Relaxed surfaces of Hf3Zr3N8 (Pmmn)

Miller indices refer to the conventional cell with roughly a = 3.1 Å, b = 10.4 Å, c = 10.4 Å. A slab's termination, or an adsorbate's site, needn't be the most stable one. Unless it was free, the lattice is the bulk crystal's, which may come from another functional.

A (010) slab (6 Hf, 16 N and 6 Zr atoms), relaxed in r2SCAN with the first 12 atoms held:
28
Lattice="3.1082 0 0 0 10.3987 0 0 0 25.4517" pbc="T T F"
Hf 0.777 1.226 10.877
Zr 2.331 6.437 10.884
N 0.777 4.987 11.386
N 2.331 10.184 11.378
N 0.777 2.302 12.726
Zr 2.331 3.776 12.726
N 2.331 7.57 12.726
Hf 0.777 9.027 12.726
N 0.777 4.987 14.066
N 2.331 10.184 14.074
Hf 0.777 1.226 14.575
Zr 2.331 6.437 14.568
N 2.331 8.048 7.516
Zr 0.777 6.876 7.985
N 2.331 5.267 8.765
N 0.777 0.26 9.008
Hf 2.331 9.409 9.184
Zr 0.777 3.975 9.542
N 0.777 7.67 9.967
N 2.331 2.682 10.289
N 0.777 7.914 15.191
N 2.331 2.427 15.473
Hf 2.331 9.188 15.892
Zr 0.777 4.206 16.309
N 2.331 5.469 16.459
N 0.777 0.061 16.674
Hf 2.331 1.64 17.424
N 0.777 2.781 17.937

A (011) slab (12 Hf, 32 N and 12 Zr atoms), relaxed in r2SCAN with the first 32 atoms held:
56
Lattice="3.1082 0 0 0 14.7435 0 0 0 31.8402" pbc="T T F"
Hf 2.331 2.298 11.904
N 0.777 7.181 12.023
N 2.331 0.229 12.445
Hf 0.777 5.111 12.565
N 0.777 10.024 12.981
Zr 2.331 8.221 13.068
N 0.777 2.959 13.279
Zr 2.331 11.403 13.655
N 2.331 5.545 14.05
N 0.777 12.937 14.071
Hf 2.331 14.42 14.512
N 0.777 8.124 14.872
Hf 2.331 2.82 15.05
N 0.777 1.048 15.18
Zr 0.777 5.952 15.586
N 2.331 10.896 15.758
N 0.777 3.847 16.082
Zr 2.331 8.791 16.254
N 2.331 13.695 16.66
Hf 0.777 11.924 16.791
N 2.331 6.62 16.968
Hf 0.777 0.324 17.328
N 2.331 1.806 17.769
N 0.777 9.199 17.79
Zr 0.777 3.34 18.185
N 2.331 11.784 18.562
Zr 0.777 6.523 18.772
N 2.331 4.719 18.859
Hf 2.331 9.633 19.275
N 0.777 14.515 19.395
N 2.331 7.563 19.817
Hf 0.777 12.445 19.937
N 2.331 3.218 8.465
Zr 2.331 1.216 9.103
Hf 0.777 4.191 9.437
N 2.331 6.248 9.351
N 0.777 14.529 9.429
Hf 0.777 7.453 9.946
N 2.331 9.192 10.319
N 0.777 2.118 10.465
Zr 0.777 10.554 10.907
N 2.331 4.436 11.287
N 2.331 12.1 11.34
Zr 0.777 13.865 11.378
Zr 2.331 0.879 20.462
N 0.777 2.643 20.5
N 0.777 10.307 20.553
Zr 2.331 4.189 20.933
N 2.331 12.625 21.375
N 0.777 5.552 21.521
Hf 2.331 7.291 21.894
N 2.331 0.214 22.411
Hf 2.331 10.553 22.403
N 0.777 8.495 22.489
Zr 0.777 13.528 22.737
N 0.777 11.526 23.375

A (010) slab (6 Hf, 16 N and 6 Zr atoms), relaxed in r2SCAN with the first 12 atoms held:
28
Lattice="3.1082 0 0 0 10.3987 0 0 0 24.1115" pbc="T T F"
N 2.331 2.585 10.089
N 0.777 7.814 10.137
Zr 0.777 3.961 10.884
Hf 2.331 9.172 10.877
N 0.777 0.215 11.378
N 2.331 5.412 11.386
Hf 2.331 1.372 12.726
N 0.777 2.829 12.726
Zr 0.777 6.622 12.726
N 2.331 8.097 12.726
N 0.777 0.215 14.074
N 2.331 5.412 14.066
N 0.777 2.247 7.584
N 2.331 7.513 7.602
Zr 2.331 3.476 7.99
Hf 0.777 8.698 8.071
N 0.777 4.923 8.785
N 2.331 10.145 8.817
Hf 0.777 1.154 9.372
Zr 2.331 6.34 9.359
Zr 0.777 3.908 14.712
Hf 2.331 9.111 14.698
N 2.331 2.515 15.236
N 0.777 7.753 15.192
Hf 0.777 1.072 15.959
Zr 2.331 6.294 15.987
N 2.331 10.266 16.444
N 0.777 5.075 16.453

A (021) slab (18 Hf, 48 N and 18 Zr atoms), relaxed in r2SCAN with the first 40 atoms held:
84
Lattice="3.1082 0 0 0 23.276 0 0 0 29.2754" pbc="T T F"
Zr 0.777 21.075 11.775
N 0.777 7.374 12.238
N 2.331 10.284 12.2
N 2.331 13.225 12.169
Zr 0.777 17.87 12.226
N 2.331 4.667 12.275
N 2.331 16.284 12.318
N 0.777 1.97 12.362
Hf 0.777 14.737 12.369
N 2.331 19.392 12.429
N 2.331 22.392 12.437
Hf 0.777 11.586 12.854
Zr 2.331 8.445 13.338
Zr 0.777 5.54 13.603
Hf 2.331 2.399 14.086
N 0.777 14.868 14.504
N 0.777 17.869 14.512
N 2.331 12.014 14.578
N 0.777 20.977 14.623
Hf 2.331 22.523 14.572
N 0.777 3.701 14.741
N 2.331 6.611 14.703
N 0.777 9.317 14.665
Zr 2.331 19.391 14.715
N 0.777 0.76 14.771
Zr 2.331 16.186 15.166
Hf 0.777 13.077 15.673
Hf 2.331 10.199 15.937
Zr 0.777 7.09 16.444
N 2.331 22.516 16.839
Zr 0.777 3.885 16.895
N 2.331 13.958 16.945
N 0.777 16.665 16.907
N 2.331 19.575 16.87
Hf 0.777 0.753 17.038
N 2.331 2.299 16.987
N 0.777 11.262 17.032
N 2.331 5.407 17.098
N 2.331 8.408 17.106
Hf 0.777 20.877 17.524
N 2.331 6.869 7.485
N 2.331 1.039 7.568
N 2.331 3.898 7.553
Hf 0.777 5.319 7.736
Zr 0.777 8.472 7.658
N 0.777 21.208 7.681
N 2.331 9.817 7.864
Hf 0.777 2.271 8.174
Zr 2.331 22.487 8.381
Zr 0.777 19.742 8.979
N 0.777 5.525 9.814
N 0.777 8.457 9.808
Zr 2.331 9.995 9.9
N 0.777 17.609 9.88
N 2.331 2.693 9.969
N 0.777 11.693 10.012
N 0.777 14.688 10.004
Hf 2.331 16.26 10.014
N 0.777 23.193 9.993
Hf 2.331 13.066 10.118
N 2.331 20.511 10.052
Zr 2.331 6.803 10.531
Hf 0.777 3.697 11.028
Hf 2.331 0.843 11.168
Zr 2.331 17.752 18.015
Zr 0.777 14.723 18.419
Hf 2.331 11.714 18.748
N 0.777 0.92 19.03
Hf 2.331 8.62 19.188
N 2.331 21.33 19.172
Zr 2.331 5.435 19.266
N 0.777 3.914 19.416
N 0.777 6.96 19.38
N 0.777 9.975 19.391
N 0.777 12.91 19.364
N 2.331 15.864 19.43
N 0.777 18.538 19.356
Zr 2.331 2.032 19.767
Hf 0.777 22.595 20.54
Zr 0.777 16.948 20.8
Hf 2.331 19.756 20.785
N 2.331 0.573 21.166
N 0.777 20.785 21.548
N 2.331 17.816 21.724

A (031) slab (24 Hf, 64 N and 24 Zr atoms), relaxed in r2SCAN with the first 50 atoms held:
112
Lattice="3.1082 0 0 0 32.9004 0 0 0 29.5541" pbc="T T F"
Hf 0.777 12.925 11.737
N 2.331 19.528 11.998
N 0.777 3.512 12.144
Hf 2.331 10.115 12.405
N 0.777 16.653 12.448
Hf 0.777 20.91 12.461
N 0.777 0.605 12.592
Hf 2.331 31.98 12.609
N 2.331 13.979 12.87
N 0.777 30.457 12.879
N 0.777 27.364 13.21
Zr 2.331 28.9 13.195
Zr 0.777 7.109 13.349
N 0.777 11.322 13.339
Zr 2.331 17.869 13.385
N 0.777 24.393 13.628
N 2.331 8.507 13.817
Zr 0.777 15.031 14.06
N 2.331 21.578 14.107
Zr 2.331 25.791 14.097
N 2.331 5.536 14.235
Zr 0.777 4.001 14.25
N 2.331 2.444 14.566
N 0.777 18.921 14.576
Hf 0.777 0.92 14.836
N 2.331 32.295 14.854
Hf 2.331 11.991 14.984
N 2.331 16.248 14.997
Hf 0.777 22.786 15.04
N 2.331 29.388 15.302
N 0.777 13.372 15.447
Hf 2.331 19.975 15.709
N 0.777 26.513 15.752
Hf 0.777 30.77 15.765
Hf 2.331 8.94 15.913
N 0.777 10.465 15.895
N 0.777 7.416 16.182
N 2.331 23.839 16.173
N 0.777 4.324 16.514
Zr 2.331 5.859 16.498
N 0.777 21.182 16.642
Zr 0.777 16.969 16.652
Zr 2.331 27.729 16.689
N 0.777 1.353 16.932
N 2.331 18.367 17.121
Zr 2.331 2.751 17.4
Zr 0.777 24.891 17.364
N 2.331 31.439 17.41
N 2.331 15.396 17.539
Zr 0.777 13.861 17.554
N 2.331 1.71 7.664
N 2.331 18.462 7.729
Zr 0.777 17.139 7.787
N 2.331 15.477 7.866
N 2.331 12.555 8.32
Hf 0.777 14.009 8.299
N 0.777 31.503 8.437
Hf 0.777 2.706 8.546
N 2.331 9.758 8.794
Hf 2.331 32.822 8.837
Hf 0.777 11.03 9.204
N 0.777 6.802 9.37
N 0.777 23.489 9.431
Hf 2.331 22.195 9.486
N 2.331 3.878 9.708
Zr 2.331 19.103 9.746
N 0.777 20.577 9.66
N 0.777 17.389 9.886
N 0.777 1.321 10.022
Zr 2.331 8.011 9.961
Zr 0.777 30.334 10.084
N 0.777 14.506 10.307
Zr 0.777 5.171 10.646
N 2.331 31.558 10.633
N 2.331 28.546 10.733
Zr 2.331 15.959 10.771
N 2.331 11.737 10.899
Zr 0.777 27.072 11.083
N 2.331 25.577 11.317
N 0.777 9.048 11.384
Hf 0.777 23.995 11.433
Hf 2.331 2.128 11.506
N 2.331 22.454 11.574
N 2.331 6.377 11.78
N 0.777 28.731 17.991
N 2.331 12.362 18.067
N 2.331 9.238 18.231
Hf 0.777 10.803 18.198
Hf 2.331 22.006 18.208
N 2.331 26.148 18.331
Hf 0.777 32.707 18.316
Hf 0.777 7.746 18.446
N 2.331 6.399 18.75
N 0.777 23.275 18.665
N 0.777 3.433 19.044
Hf 2.331 18.99 19.109
Hf 2.331 29.882 19.117
N 0.777 20.329 19.159
N 2.331 0.746 19.625
Zr 2.331 15.869 19.592
N 0.777 17.323 19.565
Zr 0.777 27.206 19.589
Zr 2.331 4.546 19.886
N 0.777 14.298 19.954
N 0.777 31.065 20.011
N 0.777 11.311 20.228
Zr 2.331 12.626 20.229
N 2.331 28.246 20.389
Zr 0.777 2.045 20.981
Hf 2.331 32.236 21.192
N 2.331 3.32 21.476
N 0.777 0.272 22.074

A (010) slab (12 Hf, 32 N and 12 Zr atoms), relaxed in r2SCAN:
56
Lattice="3.1082 0 0 0 20.7974 0 0 0 25.4517" pbc="T T F"
N 2.331 18.053 7.396
N 0.777 12.59 7.536
Hf 0.777 19.242 7.871
Zr 2.331 13.78 7.95
N 2.331 0 8.567
N 0.777 15.4 8.636
N 0.777 5.243 9.07
N 2.331 10.108 9.15
Zr 2.331 16.756 9.082
Hf 0.777 11.378 9.29
Hf 0.777 1.217 9.441
Zr 2.331 6.452 9.59
N 0.777 18.375 9.783
N 2.331 13.081 9.968
N 2.331 2.543 10.14
N 0.777 7.788 10.57
Zr 0.777 4.016 10.749
Hf 2.331 19.505 10.823
Zr 0.777 14.327 10.907
Hf 2.331 9.223 10.993
N 0.777 0.207 11.201
N 2.331 15.883 11.254
N 2.331 5.417 11.453
N 0.777 10.732 11.563
N 2.331 18.476 12.498
Hf 2.331 1.428 12.627
N 0.777 2.9 12.731
Zr 0.777 6.601 12.728
N 0.777 13.298 12.72
Zr 0.777 17 12.724
Hf 2.331 11.826 12.825
N 2.331 8.077 12.953
N 0.777 0.333 13.888
N 2.331 15.816 13.999
N 2.331 5.484 14.198
N 0.777 10.606 14.251
Zr 0.777 3.929 14.545
Hf 2.331 19.622 14.458
Hf 2.331 9.106 14.629
Zr 0.777 14.415 14.703
N 0.777 18.187 14.882
N 2.331 12.941 15.312
N 2.331 2.683 15.483
N 0.777 7.976 15.669
Zr 2.331 16.85 15.862
Hf 0.777 11.615 16.011
Hf 0.777 0.98 16.162
N 2.331 20.507 16.302
Zr 2.331 6.358 16.37
N 0.777 15.642 16.382
N 0.777 5.001 16.816
N 2.331 10.399 16.885
Zr 2.331 3.382 17.502
Hf 0.777 8.844 17.581
N 0.777 2.191 17.915
N 2.331 7.655 18.056
